Relaxed surfaces of SbMgLi (P42/mmc)

Miller indices refer to the conventional cell with roughly a = 4.7 Å, c = 13.3 Å. A slab's termination, or an adsorbate's site, needn't be the most stable one. Unless it was free, the lattice is the bulk crystal's, which may come from another functional.

A (102) slab (12 Li, 12 Mg and 12 Sb atoms), relaxed in r2SCAN+rVV10:
36
Lattice="4.6654 0 0 0 16.214 0 0 0 23.9388" pbc="T T F"
Li 0 0.113 7.17
Li 2.333 4.108 7.374
Mg 2.333 12.189 7.512
Mg 0 8.04 7.729
Sb 2.333 1.412 8.021
Sb 0 13.611 7.989
Sb 2.333 9.487 8.11
Sb 0 5.364 8.181
Mg 0 2.634 9.098
Mg 2.333 15.071 9.095
Li 2.333 6.524 9.188
Li 0 10.94 9.183
Li 0 13.518 10.911
Li 2.333 1.488 10.98
Mg 2.333 9.428 11.004
Mg 0 5.444 11.055
Sb 2.333 14.892 11.907
Sb 0 2.737 11.969
Sb 2.333 6.796 12.032
Sb 0 10.844 11.969
Mg 0 0.031 12.884
Mg 2.333 12.261 12.935
Li 2.333 3.987 12.959
Li 0 8.171 13.028
Mg 0 2.841 14.84
Mg 2.333 6.617 14.843
Li 0 10.749 14.756
Li 2.333 15.164 14.75
Sb 0 0.111 15.758
Sb 2.333 12.202 15.829
Sb 2.333 4.062 15.918
Sb 0 8.078 15.95
Mg 0 13.649 16.21
Mg 2.333 9.5 16.426
Li 2.333 1.366 16.564
Li 0 5.362 16.769

A (203) slab (20 Li, 20 Mg and 20 Sb atoms), relaxed in r2SCAN+rVV10 with the first 26 atoms held:
60
Lattice="4.6654 0 0 0 29.987 0 0 0 25.6666" pbc="T T F"
Li 0 12.043 10.758
Mg 2.333 27.135 10.81
Sb 0 17.591 11.048
Mg 2.333 8.046 11.286
Li 0 23.139 11.338
Sb 2.333 13.57 11.564
Mg 0 4.101 11.841
Li 2.333 18.995 11.789
Sb 0 9.55 12.079
Mg 0 14.999 12.318
Li 2.333 0.104 12.37
Sb 2.333 5.529 12.595
Li 0 25.947 12.821
Mg 2.333 11.053 12.873
Sb 0 1.508 13.111
Mg 2.333 21.951 13.349
Li 0 7.057 13.401
Sb 2.333 27.475 13.627
Li 2.333 2.913 13.852
Mg 0 18.005 13.904
Sb 0 23.454 14.142
Li 2.333 14.009 14.433
Mg 0 28.903 14.381
Sb 2.333 19.434 14.658
Li 0 9.865 14.884
Mg 2.333 24.958 14.936
Mg 2.333 10.227 7.383
Sb 0 11.811 7.745
Mg 0 6.162 8.233
Li 2.333 2.165 8.382
Sb 2.333 7.696 8.404
Li 0 28.224 8.718
Mg 2.333 12.934 8.887
Sb 0 3.573 8.996
Li 0 9.262 9.293
Sb 2.333 29.59 9.411
Mg 2.333 24.185 9.463
Sb 0 25.622 9.839
Li 2.333 4.787 9.854
Mg 0 20.159 10.138
Mg 0 0.949 10.323
Sb 2.333 21.601 10.411
Li 2.333 16.334 10.509
Sb 0 15.409 15.144
Li 0 20.827 15.269
Mg 2.333 5.69 15.423
Sb 2.333 11.376 15.747
Li 2.333 16.849 15.731
Mg 0 1.923 15.951
Mg 0 12.855 16.038
Sb 0 7.315 16.308
Li 2.333 27.951 16.467
Mg 2.333 8.736 16.646
Sb 2.333 3.33 16.815
Li 0 23.899 16.976
Sb 0 29.367 17.199
Li 0 4.686 17.501
Li 2.333 0.686 17.814
Sb 2.333 25.217 17.751
Mg 0 26.713 17.96

A (100) slab (12 Li, 12 Mg and 12 Sb atoms), relaxed in r2SCAN+rVV10:
36
Lattice="4.6654 0 0 0 13.2601 0 0 0 28.3162" pbc="T T F"
Li 0 1.704 7.036
Sb 2.333 3.348 7.016
Mg 0 4.724 7.569
Sb 0 0.028 9.327
Mg 2.333 1.877 9.383
Li 2.333 5.08 9.519
Sb 0 6.691 9.52
Li 2.333 8.07 9.625
Mg 2.333 11.882 9.796
Li 0 1.585 11.776
Sb 2.333 3.298 11.845
Mg 0 4.947 11.784
Mg 0 8.301 11.833
Sb 2.333 9.956 11.795
Li 0 11.677 11.838
Mg 2.333 1.694 14.144
Li 2.333 5.053 14.109
Sb 0 0 14.158
Sb 0 6.63 14.158
Li 2.333 8.207 14.207
Mg 2.333 11.566 14.172
Li 0 1.583 16.478
Sb 2.333 3.305 16.521
Mg 0 4.959 16.484
Mg 0 8.313 16.533
Sb 2.333 9.962 16.471
Li 0 11.675 16.54
Mg 2.333 1.378 18.52
Li 2.333 5.19 18.691
Sb 0 6.569 18.797
Li 2.333 8.18 18.797
Mg 2.333 11.383 18.933
Sb 0 13.232 18.989
Mg 0 8.536 20.748
Sb 2.333 9.912 21.301
Li 0 11.556 21.28

A (101) slab (12 Li, 12 Mg and 12 Sb atoms), relaxed in r2SCAN+rVV10 with the first 14 atoms held:
36
Lattice="4.6654 0 0 0 14.0569 0 0 0 27.5229" pbc="T T F"
Mg 0 2.328 11.561
Mg 2.333 9.357 11.561
Sb 0 10.96 12.125
Mg 0 5.535 12.689
Mg 2.333 12.563 12.689
Sb 2.333 7.059 13.225
Li 2.333 1.66 13.799
Li 0 8.688 13.799
Sb 0 3.157 14.326
Li 2.333 4.655 14.853
Li 0 11.684 14.853
Sb 2.333 13.313 15.426
Mg 0 0.78 15.962
Mg 2.333 7.808 15.962
Mg 2.333 10.903 7.311
Sb 0 12.506 7.437
Mg 2.333 13.805 8.376
Mg 0 7.084 8.726
Sb 2.333 8.575 8.734
Li 0 10.285 9.417
Li 2.333 3.304 9.524
Sb 0 4.642 9.901
Li 0 13.201 10.441
Li 2.333 6.068 10.608
Sb 2.333 0.801 10.896
Sb 0 9.406 16.567
Mg 0 4.027 17.098
Mg 2.333 11.053 17.187
Sb 2.333 5.538 17.617
Li 0 6.98 18.023
Li 2.333 0.196 18.193
Sb 0 1.685 18.664
Li 2.333 3.11 19.072
Li 0 10.29 19.304
Sb 2.333 11.755 19.895
Mg 0 13.253 19.86
